Relaxed structures: P-3m1 SrZn2P2(10-11) on P4mm BaTiO3(100)

2 cells of SrZn2P2(10-11) on 4 of BaTiO3(100), with [1-210] along [001]; the film is strained by +0.6% and −0.7% in the plane and +0.2% along its normal. The learned potential PET-MAD placed the film on the substrate, for up to three pairs of terminations. DFT then relaxed up to 6 Å on each side of the interface, with the rest of the substrate held and the rest of the film rigid, and the same atoms of each slab alone.

The interface (20 Ba, 60 O, 28 P, 14 Sr, 20 Ti and 28 Zn atoms), relaxed in r2SCAN+rVV10:
170
Lattice="0 4.0379 0 -15.9046 0 0 0 0 53.76" pbc="T T F"
O -13.924 1.968 7.047
O -9.947 1.968 7.047
O -5.971 1.968 7.047
O -1.995 1.968 7.047
Ba -15.895 0.02 7.093
Ba -11.919 0.02 7.093
Ba -7.943 0.02 7.093
Ba -3.966 0.02 7.093
Ti -13.901 2.074 8.94
Ti -9.925 2.074 8.94
Ti -5.949 2.074 8.94
Ti -1.972 2.074 8.94
O -11.937 1.98 8.958
O -7.961 1.98 8.958
O -3.985 1.98 8.958
O -0.009 1.98 8.958
O -13.919 3.969 8.95
O -9.942 3.969 8.95
O -5.966 3.969 8.95
O -1.99 3.969 8.95
Ba -15.901 0.014 10.998
Ba -11.925 0.014 10.998
Ba -7.949 0.014 10.998
Ba -3.973 0.014 10.998
O -13.919 1.972 10.987
O -9.943 1.972 10.987
O -5.966 1.972 10.987
O -1.99 1.972 10.987
O -11.928 1.974 12.958
O -7.952 1.974 12.958
O -3.976 1.974 12.958
O 0 1.974 12.958
Ti -13.917 2.087 12.958
Ti -9.94 2.087 12.958
Ti -5.964 2.087 12.958
Ti -1.988 2.087 12.958
O -13.917 3.953 12.958
O -9.94 3.953 12.958
O -5.964 3.953 12.958
O -1.988 3.953 12.958
Ba -11.928 0.013 14.946
Ba -7.952 0.013 14.946
Ba -3.976 0.013 14.946
Ba 0 0.013 14.946
O -13.917 1.974 14.946
O -9.94 1.974 14.946
O -5.964 1.974 14.946
O -1.988 1.974 14.946
O -11.928 1.974 16.934
O -7.952 1.974 16.934
O -3.976 1.974 16.934
O 0 1.974 16.934
Ti -13.917 2.087 16.934
Ti -9.94 2.087 16.934
Ti -5.964 2.087 16.934
Ti -1.988 2.087 16.934
O -13.917 3.953 16.934
O -9.94 3.953 16.934
O -5.964 3.953 16.934
O -1.988 3.953 16.934
Ba -11.928 0.013 18.922
Ba -7.952 0.013 18.922
Ba -3.976 0.013 18.922
Ba 0 0.013 18.922
O -13.917 1.974 18.922
O -9.94 1.974 18.922
O -5.964 1.974 18.922
O -1.988 1.974 18.922
O -7.918 1.934 20.909
O -15.875 2.003 20.902
O -11.891 1.964 20.918
O -3.939 1.97 20.93
Ti -13.969 2.13 20.896
Ti -9.986 2.062 20.909
Ti -6.01 2.06 20.892
Ti -2.031 2.126 20.912
O -9.927 3.91 20.913
O -5.948 3.901 20.916
O -13.902 3.98 20.895
O -1.985 3.982 20.902
Ba -11.93 0.017 22.898
Ba -0.038 0.113 22.912
O -5.966 1.827 22.887
O -9.899 1.86 22.916
O -13.902 2.082 22.876
O -1.933 2.112 22.916
Ba -7.994 3.94 22.912
Ba -3.969 4.025 22.927
O -13.956 0.103 24.769
Ti -6.023 1.9 24.8
O -3.921 2.074 24.837
Ti -13.956 2.322 24.804
O -6.04 3.728 24.832
O -1.862 0.246 24.947
O -11.901 1.876 24.864
Ti -10.045 1.943 24.911
Ti -2.081 2.038 24.911
O -9.835 3.727 24.948
O -7.882 1.753 25.034
O -15.801 2.173 25.019
Sr -7.866 3.554 26.829
Sr -15.789 0.486 26.859
Zn -12.292 0.823 26.857
Zn -4.332 3.188 26.891
P -5.495 1.222 27.377
P -13.451 2.783 27.413
P -10.062 1.317 27.561
P -2.092 2.694 27.551
Zn -3.192 0.852 28.448
Zn -11.157 3.167 28.45
Zn -6.043 1.099 29.701
Zn -13.988 2.901 29.731
P -15.084 0.895 30.371
P -7.13 3.106 30.364
Sr -9.358 1.086 30.534
Sr -1.406 2.918 30.537
P -3.721 0.913 30.765
P -11.668 3.093 30.773
Zn -12.832 1.029 31.491
Zn -4.886 2.977 31.485
Zn -15.512 0.986 32.772
Zn -7.56 3.005 32.772
P -8.703 0.994 33.527
P -0.75 3.013 33.527
Sr -3.032 0.994 33.709
Sr -10.984 3.013 33.709
P -13.267 0.998 33.893
P -5.315 3.017 33.893
Zn -6.459 1.007 34.648
Zn -14.411 3.026 34.648
Zn -9.138 0.986 35.931
Zn -1.186 3.005 35.931
P -2.329 0.994 36.686
P -10.281 3.013 36.686
Sr -12.563 0.994 36.868
Sr -4.611 3.013 36.868
P -6.893 0.998 37.052
P -14.846 3.017 37.052
Zn -0.085 1.007 37.807
Zn -8.038 3.026 37.807
Zn -2.764 0.986 39.09
Zn -10.717 3.005 39.09
P -11.86 0.994 39.845
P -3.908 3.013 39.845
Sr -6.189 0.994 40.027
Sr -14.141 3.013 40.027
P -0.52 0.998 40.211
P -8.472 3.017 40.211
Zn -9.616 1.007 40.966
Zn -1.664 3.026 40.966
Zn -12.295 0.986 42.249
Zn -4.343 3.005 42.249
P -5.5 0.989 42.956
P -13.452 3.008 42.956
Sr -15.738 0.993 43.161
Sr -7.785 3.012 43.161
P -10.058 0.995 43.386
P -2.106 3.014 43.386
Zn -3.273 0.995 44.111
Zn -11.226 3.014 44.111
Zn -6.094 0.994 45.285
Zn -14.046 3.013 45.285
P -15.088 0.993 46.177
P -7.136 3.012 46.177
Sr -9.393 0.993 46.385
Sr -1.44 3.012 46.385
P -3.691 0.995 46.539
P -11.643 3.014 46.539
Zn -12.816 0.995 46.71
Zn -4.864 3.014 46.71

The strained slab of P-3m1 SrZn2P2(10-11) alone (28 P, 14 Sr and 28 Zn atoms), relaxed in r2SCAN+rVV10:
70
Lattice="0 4.0379 0 -15.9046 0 0 0 0 33.6" pbc="T T F"
Zn -12.287 0.99 6.978
Zn -4.335 3.009 6.978
P -5.507 0.99 7.123
P -13.459 3.009 7.123
Sr -15.693 0.99 7.265
Sr -7.741 3.009 7.265
P -10.012 0.99 7.486
P -2.06 3.009 7.486
Zn -3.078 0.99 8.374
Zn -11.03 3.009 8.374
Zn -5.936 0.989 9.542
Zn -13.888 3.008 9.542
P -15.029 0.989 10.283
P -7.077 3.008 10.283
Sr -9.345 0.989 10.5
Sr -1.393 3.008 10.5
P -3.698 0.991 10.699
P -11.65 3.01 10.699
Zn -12.786 0.991 11.424
Zn -4.834 3.01 11.424
Zn -15.478 0.983 12.703
Zn -7.526 3.001 12.703
P -8.669 0.991 13.458
P -0.717 3.01 13.458
Sr -2.998 0.991 13.64
Sr -10.951 3.01 13.64
P -13.233 0.995 13.825
P -5.281 3.014 13.825
Zn -6.425 1.003 14.58
Zn -14.378 3.022 14.58
Zn -9.104 0.983 15.863
Zn -1.152 3.001 15.863
P -2.295 0.991 16.617
P -10.248 3.01 16.617
Sr -12.529 0.991 16.799
Sr -4.577 3.01 16.799
P -6.86 0.995 16.984
P -14.812 3.014 16.984
Zn -0.052 1.003 17.739
Zn -8.004 3.022 17.739
Zn -2.731 0.983 19.022
Zn -10.683 3.001 19.022
P -11.826 0.991 19.777
P -3.874 3.01 19.777
Sr -6.155 0.991 19.959
Sr -14.108 3.01 19.959
P -0.486 0.995 20.143
P -8.438 3.014 20.143
Zn -9.582 1.003 20.898
Zn -1.63 3.022 20.898
Zn -12.262 0.983 22.181
Zn -4.309 3.001 22.181
P -5.466 0.986 22.888
P -13.419 3.005 22.888
Sr -15.704 0.99 23.093
Sr -7.752 3.009 23.093
P -10.024 0.992 23.318
P -2.072 3.011 23.318
Zn -3.24 0.992 24.043
Zn -11.192 3.01 24.043
Zn -6.06 0.991 25.216
Zn -14.012 3.01 25.216
P -15.055 0.989 26.109
P -7.102 3.008 26.109
Sr -9.359 0.99 26.317
Sr -1.407 3.009 26.317
P -3.658 0.992 26.471
P -11.61 3.011 26.471
Zn -12.783 0.992 26.642
Zn -4.83 3.011 26.642

The interface (20 Ba, 60 O, 28 P, 14 Sr, 20 Ti and 28 Zn atoms), relaxed in r2SCAN+rVV10:
170
Lattice="0 4.0379 0 -15.9046 0 0 0 0 53.76" pbc="T T F"
O -15.808 1.929 6.745
O -11.832 1.929 6.745
O -7.856 1.929 6.745
O -3.88 1.929 6.745
O -13.87 3.887 6.767
O -9.893 3.887 6.767
O -5.917 3.887 6.767
O -1.941 3.887 6.767
Ti -13.992 2.096 6.877
Ti -10.016 2.096 6.877
Ti -6.04 2.096 6.877
Ti -2.064 2.096 6.877
Ba -11.947 0.009 8.678
Ba -7.971 0.009 8.678
Ba -3.995 0.009 8.678
Ba -0.019 0.009 8.678
O -13.894 1.966 8.758
O -9.918 1.966 8.758
O -5.942 1.966 8.758
O -1.965 1.966 8.758
O -15.856 1.962 10.745
O -11.88 1.962 10.745
O -7.904 1.962 10.745
O -3.928 1.962 10.745
O -13.897 3.935 10.748
O -9.921 3.935 10.748
O -5.945 3.935 10.748
O -1.969 3.935 10.748
Ti -13.986 2.101 10.763
Ti -10.009 2.101 10.763
Ti -6.033 2.101 10.763
Ti -2.057 2.101 10.763
Ba -11.928 0.013 12.731
Ba -7.952 0.013 12.731
Ba -3.976 0.013 12.731
Ba 0 0.013 12.731
O -13.917 1.974 12.731
O -9.94 1.974 12.731
O -5.964 1.974 12.731
O -1.988 1.974 12.731
O -11.928 1.974 14.719
O -7.952 1.974 14.719
O -3.976 1.974 14.719
O 0 1.974 14.719
Ti -13.917 2.087 14.719
Ti -9.94 2.087 14.719
Ti -5.964 2.087 14.719
Ti -1.988 2.087 14.719
O -13.917 3.953 14.719
O -9.94 3.953 14.719
O -5.964 3.953 14.719
O -1.988 3.953 14.719
Ba -11.928 0.013 16.707
Ba -7.952 0.013 16.707
Ba -3.976 0.013 16.707
Ba 0 0.013 16.707
O -13.917 1.974 16.707
O -9.94 1.974 16.707
O -5.964 1.974 16.707
O -1.988 1.974 16.707
O -11.928 1.974 18.695
O -7.952 1.974 18.695
O -3.976 1.974 18.695
O 0 1.974 18.695
Ti -13.917 2.087 18.695
Ti -9.94 2.087 18.695
Ti -5.964 2.087 18.695
Ti -1.988 2.087 18.695
O -13.917 3.953 18.695
O -9.94 3.953 18.695
O -5.964 3.953 18.695
O -1.988 3.953 18.695
Ba -3.999 0.009 20.648
O -1.97 1.967 20.636
Ba -11.943 0.013 20.668
Ba -7.921 0.012 20.674
Ba -0.012 0.01 20.653
O -13.898 1.979 20.689
O -9.933 1.98 20.709
O -5.985 1.972 20.654
O -3.975 1.982 22.644
O -1.997 3.973 22.631
O -15.858 1.982 22.668
O -11.902 1.988 22.679
O -7.967 1.973 22.729
Ti -13.968 2.082 22.711
Ti -9.931 2.087 22.669
Ti -2.036 2.066 22.667
O -13.93 3.966 22.704
O -9.907 3.966 22.708
O -5.977 3.961 22.709
Ti -5.986 2.075 22.754
Ba -11.928 0.01 24.465
O -1.963 1.968 24.505
Ba -3.929 0.013 24.551
Ba -0.068 0.006 24.57
O -5.924 1.952 24.604
Ba -7.986 0.019 24.683
O -13.9 1.992 24.729
O -9.955 1.993 24.718
Zn -10.182 2.032 26.742
Sr -13.627 2.039 27.337
P -11.331 0.017 27.535
Zn -2.299 0.052 27.628
P -3.478 2.071 27.625
Sr -5.74 0.059 27.833
P -7.995 2.067 27.847
P -15.891 0.036 27.919
Zn -9.108 0.044 28.698
Zn -0.95 2.059 28.824
Zn -11.832 0.032 29.902
Zn -3.897 2.067 30.032
P -12.956 2.052 30.642
P -5.033 0.046 30.738
Sr -15.163 0.037 30.909
Sr -7.353 2.064 30.888
P -9.591 0.045 31.094
P -1.618 2.06 31.107
Zn -2.753 0.043 31.845
Zn -10.742 2.062 31.81
Zn -5.463 0.035 33.11
Zn -13.415 2.054 33.11
P -14.559 0.043 33.865
P -6.606 2.062 33.865
Sr -8.888 0.044 34.047
Sr -0.935 2.063 34.047
P -3.218 0.048 34.232
P -11.171 2.067 34.232
Zn -12.315 0.056 34.987
Zn -4.363 2.075 34.987
Zn -14.994 0.035 36.269
Zn -7.042 2.054 36.269
P -8.185 0.043 37.024
P -0.233 2.062 37.024
Sr -2.514 0.044 37.206
Sr -10.466 2.063 37.206
P -12.749 0.048 37.391
P -4.797 2.067 37.391
Zn -5.941 0.056 38.146
Zn -13.893 2.075 38.146
Zn -8.62 0.035 39.428
Zn -0.668 2.054 39.428
P -1.811 0.043 40.183
P -9.764 2.062 40.183
Sr -12.045 0.044 40.365
Sr -4.093 2.063 40.365
P -6.375 0.048 40.55
P -14.328 2.067 40.55
Zn -15.472 0.056 41.305
Zn -7.52 2.075 41.305
Zn -2.247 0.035 42.588
Zn -10.199 2.054 42.588
P -11.356 0.038 43.295
P -3.404 2.057 43.295
Sr -5.689 0.043 43.499
Sr -13.641 2.061 43.499
P -0.009 0.045 43.725
P -7.962 2.064 43.725
Zn -9.129 0.044 44.45
Zn -1.177 2.063 44.45
Zn -11.95 0.043 45.623
Zn -3.997 2.062 45.623
P -5.04 0.042 46.516
P -12.992 2.061 46.516
Sr -15.248 0.043 46.724
Sr -7.296 2.061 46.724
P -9.547 0.045 46.877
P -1.595 2.064 46.877
Zn -2.768 0.045 47.048
Zn -10.72 2.064 47.048
